Relaxed structures from a DFT study of a single Rh adatom at a B step (with a triangular microfacet), with In in every second site of its edge, of Rh(111)

They can include metastable forms and reference structures, such as a clean host or a free molecule. Learned potentials proposed many of the starting structures, and made any amorphous part.

A clean slab (In2Rh94, net moment 3.8 μB), relaxed in r2SCAN+rVV10 with the first 48 atoms held:
96
Lattice="10.7147 0 0 0 12.564 0 0 0 24.8" pbc="T T F"
Rh 0 4.569 2
Rh 2.678 4.569 2
Rh 5.357 4.569 2
Rh 8.036 4.569 2
Rh 1.339 6.853 2.404
Rh 4.018 6.853 2.404
Rh 6.696 6.853 2.404
Rh 9.375 6.853 2.404
Rh 0 9.137 2.808
Rh 2.678 9.137 2.808
Rh 5.357 9.137 2.808
Rh 8.036 9.137 2.808
Rh 1.339 11.422 3.212
Rh 4.018 11.422 3.212
Rh 6.696 11.422 3.212
Rh 9.375 11.422 3.212
Rh 0 1.142 3.615
Rh 2.678 1.142 3.615
Rh 5.357 1.142 3.615
Rh 8.036 1.142 3.615
Rh 1.339 3.427 4.019
Rh 4.018 3.427 4.019
Rh 6.696 3.427 4.019
Rh 9.375 3.427 4.019
Rh 0 5.711 4.423
Rh 2.678 5.711 4.423
Rh 5.357 5.711 4.423
Rh 8.036 5.711 4.423
Rh 1.339 7.995 4.827
Rh 4.018 7.995 4.827
Rh 6.696 7.995 4.827
Rh 9.375 7.995 4.827
Rh 0 10.28 5.231
Rh 2.678 10.28 5.231
Rh 5.357 10.28 5.231
Rh 8.036 10.28 5.231
Rh 1.339 0 5.634
Rh 4.018 0 5.634
Rh 6.696 0 5.634
Rh 9.375 0 5.634
Rh 0 2.284 6.038
Rh 2.678 2.284 6.038
Rh 5.357 2.284 6.038
Rh 8.036 2.284 6.038
Rh 1.339 4.569 6.442
Rh 4.018 4.569 6.442
Rh 6.696 4.569 6.442
Rh 9.375 4.569 6.442
Rh 2.68 6.845 6.825
Rh 5.356 6.845 6.825
Rh 8.037 6.845 6.825
Rh 10.713 6.845 6.825
Rh 1.339 9.133 7.224
Rh 4.018 9.124 7.24
Rh 6.696 9.133 7.224
Rh 9.375 9.124 7.24
Rh 2.68 11.413 7.626
Rh 5.356 11.413 7.626
Rh 8.037 11.413 7.626
Rh 10.713 11.413 7.626
Rh 1.339 1.125 8.036
Rh 4.018 1.131 8.043
Rh 6.696 1.125 8.036
Rh 9.375 1.131 8.043
Rh 2.68 3.412 8.428
Rh 5.356 3.412 8.428
Rh 8.037 3.412 8.428
Rh 10.713 3.412 8.428
Rh 1.339 5.721 8.844
Rh 4.018 5.71 8.84
Rh 6.696 5.721 8.844
Rh 9.375 5.71 8.84
Rh 0.011 8.024 9.273
Rh 2.667 8.024 9.273
Rh 5.368 8.024 9.273
Rh 8.024 8.024 9.273
Rh 1.339 10.307 9.638
Rh 4.018 10.282 9.621
Rh 6.696 10.307 9.638
Rh 9.375 10.282 9.621
Rh 0.001 -0.001 10.026
Rh 2.677 -0.001 10.026
Rh 5.358 -0.001 10.026
Rh 8.035 -0.001 10.026
Rh 1.339 2.267 10.425
Rh 4.018 2.285 10.419
Rh 6.696 2.267 10.425
Rh 9.375 2.285 10.419
Rh 0.021 4.512 10.814
Rh 2.658 4.512 10.814
Rh 5.378 4.512 10.814
Rh 8.015 4.512 10.814
Rh 1.339 6.797 11.198
Rh 6.696 6.797 11.198
In 4.018 6.897 11.462
In 9.375 6.897 11.462

A clean slab (In2Rh94), relaxed in PBEsol with the first 48 atoms held:
96
Lattice="10.692 0 0 0 12.5375 0 0 0 24.7477" pbc="T T F"
Rh 0 4.559 1.996
Rh 2.673 4.559 1.996
Rh 5.346 4.559 1.996
Rh 8.019 4.559 1.996
Rh 1.336 6.839 2.399
Rh 4.009 6.839 2.399
Rh 6.682 6.839 2.399
Rh 9.355 6.839 2.399
Rh 0 9.118 2.802
Rh 2.673 9.118 2.802
Rh 5.346 9.118 2.802
Rh 8.019 9.118 2.802
Rh 1.336 11.398 3.205
Rh 4.009 11.398 3.205
Rh 6.682 11.398 3.205
Rh 9.355 11.398 3.205
Rh 0 1.14 3.608
Rh 2.673 1.14 3.608
Rh 5.346 1.14 3.608
Rh 8.019 1.14 3.608
Rh 1.336 3.419 4.011
Rh 4.009 3.419 4.011
Rh 6.682 3.419 4.011
Rh 9.355 3.419 4.011
Rh 0 5.699 4.414
Rh 2.673 5.699 4.414
Rh 5.346 5.699 4.414
Rh 8.019 5.699 4.414
Rh 1.336 7.978 4.817
Rh 4.009 7.978 4.817
Rh 6.682 7.978 4.817
Rh 9.355 7.978 4.817
Rh 0 10.258 5.22
Rh 2.673 10.258 5.22
Rh 5.346 10.258 5.22
Rh 8.019 10.258 5.22
Rh 1.336 0 5.622
Rh 4.009 0 5.622
Rh 6.682 0 5.622
Rh 9.355 0 5.622
Rh 0 2.28 6.026
Rh 2.673 2.28 6.026
Rh 5.346 2.28 6.026
Rh 8.019 2.28 6.026
Rh 1.336 4.559 6.429
Rh 4.009 4.559 6.429
Rh 6.682 4.559 6.429
Rh 9.355 4.559 6.429
Rh 2.675 6.831 6.806
Rh 5.344 6.831 6.806
Rh 8.021 6.831 6.806
Rh 10.69 6.831 6.806
Rh 1.336 9.113 7.205
Rh 4.009 9.106 7.219
Rh 6.682 9.113 7.205
Rh 9.355 9.106 7.219
Rh 2.674 11.392 7.605
Rh 5.344 11.392 7.605
Rh 8.02 11.392 7.605
Rh 10.69 11.392 7.605
Rh 1.336 1.124 8.016
Rh 4.009 1.13 8.023
Rh 6.682 1.124 8.016
Rh 9.355 1.13 8.023
Rh 2.674 3.403 8.407
Rh 5.344 3.403 8.407
Rh 8.02 3.403 8.407
Rh 10.69 3.403 8.407
Rh 1.336 5.707 8.822
Rh 4.009 5.698 8.819
Rh 6.682 5.707 8.822
Rh 9.355 5.698 8.819
Rh 0.01 8.008 9.246
Rh 2.662 8.008 9.246
Rh 5.356 8.008 9.246
Rh 8.008 8.008 9.246
Rh 1.336 10.286 9.606
Rh 4.009 10.263 9.592
Rh 6.682 10.286 9.606
Rh 9.355 10.263 9.592
Rh 0.001 0.001 9.997
Rh 2.672 0.001 9.997
Rh 5.347 0.001 9.997
Rh 8.018 0.001 9.997
Rh 1.336 2.259 10.392
Rh 4.009 2.283 10.391
Rh 6.682 2.259 10.392
Rh 9.355 2.283 10.391
Rh 0.022 4.5 10.782
Rh 2.651 4.5 10.782
Rh 5.368 4.5 10.782
Rh 7.997 4.5 10.782
Rh 1.336 6.776 11.159
Rh 6.682 6.776 11.159
In 4.009 6.874 11.443
In 9.355 6.874 11.443

A clean slab (In2Rh94), relaxed in RPBE with the first 48 atoms held:
96
Lattice="10.9002 0 0 0 12.7817 0 0 0 25.2295" pbc="T T F"
Rh 0 4.648 2.035
Rh 2.725 4.648 2.035
Rh 5.45 4.648 2.035
Rh 8.175 4.648 2.035
Rh 1.362 6.972 2.445
Rh 4.087 6.972 2.445
Rh 6.812 6.972 2.445
Rh 9.538 6.972 2.445
Rh 0 9.296 2.856
Rh 2.725 9.296 2.856
Rh 5.45 9.296 2.856
Rh 8.175 9.296 2.856
Rh 1.362 11.62 3.267
Rh 4.087 11.62 3.267
Rh 6.812 11.62 3.267
Rh 9.538 11.62 3.267
Rh 0 1.162 3.678
Rh 2.725 1.162 3.678
Rh 5.45 1.162 3.678
Rh 8.175 1.162 3.678
Rh 1.362 3.486 4.089
Rh 4.087 3.486 4.089
Rh 6.812 3.486 4.089
Rh 9.538 3.486 4.089
Rh 0 5.81 4.5
Rh 2.725 5.81 4.5
Rh 5.45 5.81 4.5
Rh 8.175 5.81 4.5
Rh 1.362 8.134 4.91
Rh 4.087 8.134 4.91
Rh 6.812 8.134 4.91
Rh 9.538 8.134 4.91
Rh 0 10.458 5.321
Rh 2.725 10.458 5.321
Rh 5.45 10.458 5.321
Rh 8.175 10.458 5.321
Rh 1.362 0 5.732
Rh 4.087 0 5.732
Rh 6.812 0 5.732
Rh 9.538 0 5.732
Rh 0 2.324 6.143
Rh 2.725 2.324 6.143
Rh 5.45 2.324 6.143
Rh 8.175 2.324 6.143
Rh 1.362 4.648 6.554
Rh 4.087 4.648 6.554
Rh 6.812 4.648 6.554
Rh 9.538 4.648 6.554
Rh 2.727 6.962 6.935
Rh 5.448 6.962 6.935
Rh 8.177 6.962 6.935
Rh 10.898 6.962 6.935
Rh 1.362 9.289 7.34
Rh 6.812 9.289 7.34
Rh 4.087 9.281 7.357
Rh 9.538 9.281 7.357
Rh 2.726 11.613 7.747
Rh 5.448 11.613 7.747
Rh 8.177 11.613 7.747
Rh 10.899 11.613 7.747
Rh 1.362 1.144 8.169
Rh 6.812 1.144 8.169
Rh 4.087 1.151 8.176
Rh 9.538 1.151 8.176
Rh 2.726 3.47 8.568
Rh 5.448 3.47 8.568
Rh 8.177 3.47 8.568
Rh 10.899 3.47 8.568
Rh 1.362 5.822 8.992
Rh 4.087 5.811 8.99
Rh 6.812 5.822 8.992
Rh 9.538 5.811 8.99
Rh 0.01 8.163 9.426
Rh 2.715 8.163 9.426
Rh 5.46 8.163 9.426
Rh 8.165 8.163 9.426
Rh 1.362 10.487 9.787
Rh 4.087 10.462 9.772
Rh 6.812 10.487 9.787
Rh 9.538 10.462 9.772
Rh 0.001 0 10.189
Rh 2.723 0 10.189
Rh 5.451 0 10.189
Rh 8.174 0 10.189
Rh 1.362 2.301 10.593
Rh 4.087 2.329 10.591
Rh 6.812 2.301 10.593
Rh 9.538 2.329 10.591
Rh 0.022 4.586 10.991
Rh 2.703 4.586 10.991
Rh 5.472 4.586 10.991
Rh 8.153 4.586 10.991
Rh 1.362 6.91 11.383
Rh 6.812 6.91 11.383
In 4.087 7.014 11.688
In 9.538 7.014 11.688
